Relaxed surfaces of Sc3Sb2Se (C2/m)

Miller indices refer to the conventional cell with roughly a = 7.0 Å, b = 12.2 Å, c = 7.0 Å, beta = 109.5°. A slab's termination, or an adsorbate's site, needn't be the most stable one. Unless it was free, the lattice is the bulk crystal's, which may come from another functional.

A (10-1) slab (16 Sb, 24 Sc and 8 Se atoms), relaxed in r2SCAN:
48
Lattice="8.1421 0 0 0 12.1759 0 0 0 23.5965" pbc="T T F"
Sb 2.004 6.088 7.217
Sb 6.111 2.001 7.276
Sb 6.128 6.088 7.261
Sb 6.111 10.175 7.276
Se 2.023 1.998 7.499
Se 2.023 10.178 7.499
Sc 4.06 4.039 7.633
Sc 4.06 8.136 7.633
Sc 0.046 0 7.695
Sc 4.021 0 7.711
Sc 8.139 4.033 7.737
Sc 8.139 8.143 7.737
Sc 1.936 6.088 10.235
Sc 6.205 6.088 10.236
Sc 2.021 2.072 10.289
Sc 6.124 2.075 10.341
Sc 2.021 10.104 10.289
Sc 6.124 10.101 10.341
Se 0 4.051 10.406
Sb 4.071 4.104 10.418
Se 0 8.125 10.406
Sb 4.071 8.072 10.418
Sb 4.08 0 10.477
Sb 8.136 0 10.47
Sb 2.034 6.088 13.119
Sb 6.12 6.088 13.126
Sb 2.043 1.984 13.179
Se 6.115 2.037 13.191
Se 6.115 10.139 13.191
Sb 2.043 10.192 13.179
Sc 4.093 4.016 13.307
Sc 8.133 4.013 13.255
Sc 4.093 8.16 13.307
Sc 8.133 8.163 13.255
Sc 4.178 0 13.362
Sc 8.052 0 13.36
Sc 6.117 2.055 15.86
Sc 2.093 6.088 15.885
Sc 6.069 6.088 15.902
Sc 6.117 10.12 15.86
Sc 2.054 2.049 15.963
Sc 2.054 10.127 15.963
Se 4.092 4.09 16.097
Se 4.092 8.086 16.097
Sb 8.128 0 16.336
Sb 0.003 4.087 16.321
Sb 0.003 8.089 16.321
Sb 4.111 0 16.379

A (131) slab (16 Sb, 24 Sc and 8 Se atoms), relaxed in r2SCAN:
48
Lattice="9.0945 0 0 -3.6546 10.9011 0 0 0 23.6516" pbc="T T F"
Sb 8.142 2.718 7.28
Sb 4.546 4.537 7.258
Sb 0.872 6.378 7.318
Sb 2.695 10.008 7.298
Se 2.709 0.876 7.512
Se -2.735 8.202 7.53
Sc 1.79 3.611 7.659
Sc 3.645 7.285 7.682
Sc -0.056 9.098 7.714
Sc -3.64 10.892 7.715
Sc 5.409 1.804 7.768
Sc -1.833 5.479 7.769
Sc 2.775 0.937 10.294
Sc 8.098 2.763 10.267
Sc 4.581 4.521 10.284
Sc 6.327 8.13 10.317
Se 5.442 1.824 10.436
Sb 1.795 3.64 10.444
Se 7.243 5.45 10.437
Sc 0.818 6.339 10.367
Sc 2.7 10.042 10.365
Sb 0.003 0.019 10.478
Sb 3.577 7.26 10.472
Sb -0.029 9.087 10.493
Sb 2.674 0.902 13.174
Sb 8.145 2.735 13.159
Sb 4.539 4.561 13.179
Se 0.873 6.371 13.215
Sb 6.322 8.181 13.208
Se 2.674 9.998 13.216
Sc 5.416 1.78 13.287
Sc 1.789 3.692 13.334
Sc -1.796 5.483 13.284
Sc 3.536 7.301 13.368
Sc 0.018 9.059 13.384
Sc 5.341 10.884 13.358
Sc 2.663 0.929 15.937
Sc 8.173 2.724 15.938
Sc 0.855 6.343 15.883
Sc 2.708 10.018 15.883
Sc 4.471 4.536 15.969
Sc 6.327 8.21 15.993
Se 9.062 0.044 16.14
Se 1.757 3.62 16.121
Sb 7.244 5.443 16.334
Sb 5.422 1.814 16.353
Sb 3.57 7.285 16.394
Sb -0.025 9.104 16.372
